Relaxed structures: P63/mmc Tl(0001) on F-43m TiCoSb(100)

10 cells of Tl(0001) on 6 of TiCoSb(100), with [1-100] along [001]; the film is strained by +0.1% and −3.6% in the plane and +2.2% along its normal. The learned potential PET-MAD placed the film on the substrate, for up to three pairs of terminations. DFT then relaxed up to 6 Å on each side of the interface, with the rest of the substrate held and the rest of the film rigid, and the same atoms of each slab alone.

The interface (Co48Sb48Ti48Tl50), relaxed in r2SCAN+rVV10:
194
Lattice="4.1292 4.1292 0 -12.3875 12.3875 0 0 0 50.4" pbc="T T F"
Co 0.001 6.198 7.177
Co -4.128 10.327 7.177
Co -8.257 14.456 7.177
Sb -0.003 0.21 8.21
Sb -0.001 3.927 8.215
Sb -4.132 4.339 8.21
Sb -4.13 8.056 8.215
Sb -8.261 8.468 8.21
Sb -8.26 12.185 8.215
Ti -1.872 6.199 8.464
Ti 1.872 6.199 8.462
Ti -6.001 10.328 8.464
Ti -2.257 10.328 8.462
Ti -10.13 14.457 8.464
Ti -6.387 14.457 8.462
Co -2.065 4.132 9.804
Co 2.064 4.13 9.804
Co -6.194 8.261 9.804
Co -2.065 8.259 9.804
Co -10.324 12.39 9.804
Co -6.194 12.388 9.804
Ti 0.001 0 11.213
Ti -4.128 4.13 11.213
Ti 0.001 4.131 11.213
Ti -8.258 8.259 11.213
Ti -4.128 8.261 11.213
Ti -8.257 12.39 11.213
Sb 2.065 2.064 11.285
Sb -2.064 6.194 11.285
Sb 2.061 6.194 11.284
Sb -6.193 10.323 11.285
Sb -2.068 10.323 11.284
Sb -6.197 14.452 11.284
Co 0 2.065 12.706
Co -4.129 6.194 12.706
Co 0 6.194 12.706
Co -8.258 10.323 12.706
Co -4.129 10.323 12.706
Co -8.258 14.452 12.706
Sb 0 0 14.166
Ti -2.065 2.065 14.166
Ti 2.065 2.065 14.166
Sb -4.129 4.129 14.166
Sb 0 4.129 14.166
Ti -6.194 6.194 14.166
Ti -2.065 6.194 14.166
Sb -8.258 8.258 14.166
Sb -4.129 8.258 14.166
Ti -10.323 10.323 14.166
Ti -6.194 10.323 14.166
Sb -8.258 12.387 14.166
Co -2.065 4.129 15.626
Co 2.065 4.129 15.626
Co -6.194 8.258 15.626
Co -2.065 8.258 15.626
Co -10.323 12.387 15.626
Co -6.194 12.387 15.626
Ti 0 0 17.086
Sb -2.065 2.065 17.086
Sb 2.065 2.065 17.086
Ti -4.129 4.129 17.086
Ti 0 4.129 17.086
Sb -6.194 6.194 17.086
Sb -2.065 6.194 17.086
Ti -8.258 8.258 17.086
Ti -4.129 8.258 17.086
Sb -10.323 10.323 17.086
Sb -6.194 10.323 17.086
Ti -8.258 12.387 17.086
Co 0 2.065 18.546
Co -4.129 6.194 18.546
Co 0 6.194 18.546
Co -8.258 10.323 18.546
Co -4.129 10.323 18.546
Co -8.258 14.452 18.546
Sb 0 0 20.006
Ti -2.065 2.065 20.006
Ti 2.065 2.065 20.006
Sb -4.129 4.129 20.006
Sb 0 4.129 20.006
Ti -6.194 6.194 20.006
Ti -2.065 6.194 20.006
Sb -8.258 8.258 20.006
Sb -4.129 8.258 20.006
Ti -10.323 10.323 20.006
Ti -6.194 10.323 20.006
Sb -8.258 12.387 20.006
Co -2.065 4.129 21.466
Co 2.065 4.129 21.466
Co -6.194 8.258 21.466
Co -2.065 8.258 21.466
Co -10.323 12.387 21.466
Co -6.194 12.387 21.466
Ti 0 0 22.926
Sb -2.065 2.065 22.926
Sb 2.065 2.065 22.926
Ti -4.129 4.129 22.926
Ti 0 4.129 22.926
Sb -6.194 6.194 22.926
Sb -2.065 6.194 22.926
Ti -8.258 8.258 22.926
Ti -4.129 8.258 22.926
Sb -10.323 10.323 22.926
Sb -6.194 10.323 22.926
Ti -8.258 12.387 22.926
Co 0 2.065 24.385
Co -4.129 6.194 24.385
Co 0 6.194 24.385
Co -8.258 10.323 24.385
Co -4.129 10.323 24.385
Co -8.258 14.452 24.385
Sb -0.003 4.131 25.848
Ti -6.186 6.194 25.84
Sb -8.254 8.261 25.841
Sb -4.127 8.26 25.839
Sb 0.002 8.252 25.843
Ti -6.197 10.328 25.838
Sb -8.253 12.396 25.834
Sb -8.26 16.512 25.838
Ti -2.056 2.061 25.856
Ti 2.056 2.064 25.851
Ti -2.07 6.19 25.858
Ti -10.313 10.33 25.857
Co -2.066 4.121 27.309
Co 2.062 4.122 27.297
Co -2.064 8.245 27.291
Co -6.192 8.266 27.283
Co -10.321 12.393 27.285
Co -6.183 12.416 27.289
Ti 0.006 0.068 28.739
Ti -8.228 12.344 28.727
Ti -0.007 4.035 28.772
Ti -4.151 4.182 28.756
Sb -2.008 6.184 28.808
Sb 1.957 6.177 28.805
Ti -4.149 8.197 28.756
Ti -8.232 8.353 28.771
Sb -6.072 10.347 28.753
Sb -2.176 10.319 28.757
Sb -10.216 14.445 28.794
Sb -6.253 14.479 28.819
Co 0.007 2.045 30.087
Co -4.188 6.231 30.059
Co -8.193 10.363 30.055
Tl -0.794 5.148 31.684
Tl -11.622 11.857 31.667
Tl -8.388 12.552 31.743
Tl -4.027 4.254 31.836
Tl -6.428 6.846 31.844
Tl -3.171 7.857 31.837
Tl -5.998 10.027 31.884
Tl -5.137 13.091 31.928
Tl 1.697 2.825 31.964
Tl -1.71 1.897 32.077
Tl -9.717 11.197 34.504
Tl -8.844 14.462 34.545
Tl -1.429 7.104 34.563
Tl -3.93 9.533 34.637
Tl -2.247 3.846 34.687
Tl -4.705 6.213 34.67
Tl -6.428 12.041 34.7
Tl 0.252 1.243 34.751
Tl 1.055 4.608 34.769
Tl -7.226 8.685 34.761
Tl -0.612 2.975 37.556
Tl 2.691 3.801 37.556
Tl -3.09 5.453 37.556
Tl 0.213 6.279 37.556
Tl -5.567 7.93 37.556
Tl -2.264 8.756 37.556
Tl -8.045 10.408 37.556
Tl -4.742 11.234 37.556
Tl -10.523 12.886 37.556
Tl -7.219 13.711 37.556
Tl 1.115 2.239 40.388
Tl -1.363 4.716 40.388
Tl 1.94 5.542 40.388
Tl -3.84 7.194 40.388
Tl -0.537 8.02 40.388
Tl -6.318 9.671 40.388
Tl -3.014 10.497 40.388
Tl -8.795 12.149 40.388
Tl -5.492 12.975 40.388
Tl -7.97 15.452 40.388
Tl -0.673 2.898 43.242
Tl 2.63 3.724 43.242
Tl -3.151 5.376 43.242
Tl 0.152 6.202 43.242
Tl -5.628 7.853 43.242
Tl -2.325 8.679 43.242
Tl -8.106 10.331 43.242
Tl -4.803 11.157 43.242
Tl -10.583 12.808 43.242
Tl -7.28 13.634 43.242

The strained slab of P63/mmc Tl(0001) alone (Tl50), relaxed in r2SCAN+rVV10:
50
Lattice="4.1292 4.1292 0 -12.3875 12.3875 0 0 0 25.6" pbc="T T F"
Tl -1.681 1.855 7.149
Tl 1.601 2.67 7.139
Tl -4.167 4.357 7.114
Tl -0.858 5.176 7.124
Tl -6.664 6.792 7.135
Tl -3.348 7.633 7.119
Tl -9.131 9.277 7.127
Tl -5.827 10.099 7.135
Tl -11.608 11.744 7.118
Tl -8.308 12.573 7.12
Tl 0.189 1.264 9.981
Tl -2.294 3.761 9.976
Tl 1 4.582 9.98
Tl -4.781 6.235 9.978
Tl -1.467 7.063 9.971
Tl -7.26 8.702 9.98
Tl -3.956 9.533 9.984
Tl -9.729 11.189 9.982
Tl -6.436 12.009 9.977
Tl -8.896 14.494 9.977
Tl -0.458 3.121 12.799
Tl 2.845 3.947 12.799
Tl -2.936 5.598 12.799
Tl 0.367 6.424 12.799
Tl -5.413 8.076 12.799
Tl -2.11 8.902 12.799
Tl -7.891 10.553 12.799
Tl -4.588 11.379 12.799
Tl -10.368 13.031 12.799
Tl -7.065 13.857 12.799
Tl 1.269 2.384 15.632
Tl -1.209 4.862 15.632
Tl 2.095 5.688 15.632
Tl -3.686 7.339 15.632
Tl -0.383 8.165 15.632
Tl -6.164 9.817 15.632
Tl -2.86 10.643 15.632
Tl -8.641 12.294 15.632
Tl -5.338 13.12 15.632
Tl -7.815 15.598 15.632
Tl -0.519 3.044 18.486
Tl 2.784 3.87 18.486
Tl -2.997 5.521 18.486
Tl 0.307 6.347 18.486
Tl -5.474 7.999 18.486
Tl -2.171 8.825 18.486
Tl -7.952 10.476 18.486
Tl -4.648 11.302 18.486
Tl -10.429 12.954 18.486
Tl -7.126 13.78 18.486
